Relaxed structures from a DFT study of the aqueous cleavage of the Al-As bond of AlCl2(H2O)-AsH2 (a cluster model of AlAs) by acid hydrolysis with H3O⁺; 3 further explicit waters, hydrolysis

They can include metastable forms and fragments. Learned potentials proposed many of the starting structures.

The reactants' complex (1 Al, 1 As, 2 Cl, 13 H and 5 O atoms, charge +1, singlet), relaxed in B3LYP-D4 in a continuum of water:
22
pbc="F F F"
O 1.61 0.437 0.731
Al 0.97 2.162 0.488
Cl 2.708 3.285 -0.172
Cl 0.402 2.774 2.492
As -0.906 2.003 -1.065
O 0.216 -1.189 2.299
O 1.26 -1.006 -1.472
O -0.674 -2.068 -0.026
O -2.786 -0.775 -0.538
H 1.147 -0.137 1.411
H 1.627 -0.112 -0.108
H -1.044 3.494 -1.34
H -0.029 1.747 -2.288
H -0.393 -1.796 0.903
H -0.439 -0.751 2.87
H 0.684 -1.822 2.869
H 1.93 -1.582 -1.876
H 0.947 -0.416 -2.179
H -1.556 -1.558 -0.253
H 0.044 -1.725 -0.646
H -3.248 -1.095 -1.331
H -2.469 0.128 -0.767

The products' complex (1 Al, 1 As, 2 Cl, 13 H and 5 O atoms, charge +1, singlet), relaxed in B3LYP-D4 in a continuum of water:
22
pbc="F F F"
O -1.245 0.451 0.225
Al -0.826 -1.088 1.271
Cl -2.571 -2.169 0.522
Cl -0.829 0.067 3.124
As 1.079 2.858 0.413
O 1.28 -0.107 -1.838
O -1.42 0.175 -2.415
O 0.765 -1.252 0.361
O -0.305 -2.695 2.304
H -1.388 0.34 -0.76
H -0.64 1.227 0.325
H 0.952 4.372 0.473
H 2.095 2.872 -0.721
H 1.638 0.78 -1.668
H 0.38 0.047 -2.206
H 0.457 -2.653 2.908
H -1.88 -0.611 -2.752
H -1.791 0.925 -2.909
H 1.001 -0.769 -0.527
H 1.377 -1.991 0.507
H -0.259 -3.559 1.856
H 2.131 2.781 1.508

An intermediate (1 Al, 1 As, 2 Cl, 13 H and 5 O atoms, charge +1, singlet), relaxed in B3LYP-D4 in a continuum of water:
22
pbc="F F F"
O 0.96 -0.861 1.13
Al -0.085 -1.005 -0.535
Cl -1.215 -0.975 -2.504
Cl 0.609 -3.16 -0.668
As 2.075 -0.167 -1.827
O 1.44 1.755 1.402
O -3.095 0.734 0.622
O -1.637 -1.505 0.52
O -0.526 0.858 -0.221
H 1.298 0.038 1.382
H 1.685 -1.497 1.241
H 3.415 -0.168 -1.134
H 2.097 1.233 -2.386
H 2.23 2.147 0.996
H -1.453 1.05 0.067
H 1.298 2.24 2.231
H -3.39 1.107 1.469
H -2.346 -0.814 0.628
H -2.073 -2.347 0.311
H -3.827 0.879 0
H 0.09 1.382 0.35
H 2.451 -0.925 -3.074

A reactant or product on its own (1 Al, 1 As, 2 Cl, 4 H and 1 O atoms, singlet), relaxed in B3LYP-D4 in a continuum of water:
9
pbc="F F F"
O 1.563 0.626 0.24
Al -0.317 0.415 0.195
Cl -1.082 2.288 -0.6
Cl -0.775 0.29 2.311
As -0.726 -1.506 -1.238
H 2.083 0.505 -0.577
H 2.002 1.318 0.768
H -2.233 -1.429 -0.996
H -0.516 -2.506 -0.104

A reactant or product on its own (9 H and 4 O atoms, charge +1, singlet), relaxed in B3LYP-D4 in a continuum of water:
13
pbc="F F F"
O -0.492 -0.169 0.515
O -1.468 1.636 -1.044
O 0.057 -2.277 -0.862
O 1.651 0.72 1.638
H -0.248 -1.003 -0.023
H -0.877 0.534 -0.121
H -1.107 1.59 -1.944
H -2.429 1.547 -1.154
H 0.071 -3.08 -0.316
H 0.934 -2.241 -1.277
H 2.082 1.425 1.128
H 0.354 0.204 0.951
H 1.472 1.114 2.508

A reactant or product on its own (1 As and 3 H atoms, singlet), relaxed in B3LYP-D4 in a continuum of water:
4
pbc="F F F"
As -0.378 -0.498 -0.019
H -0.824 0.903 -0.427
H 0.282 -0.001 1.263
H 0.919 -0.404 -0.817

A reactant or product on its own (1 Al, 2 Cl, 3 H and 2 O atoms, singlet), relaxed in B3LYP-D4 in a continuum of water:
8
pbc="F F F"
O 1.268 0.872 -0.916
Al -0.025 0.597 0.184
O -0.699 -1.093 -0.252
Cl 0.493 0.524 2.274
Cl -1.667 1.933 -0.179
H 2.136 0.485 -0.741
H -0.116 -1.773 -0.636
H -1.39 -1.545 0.267
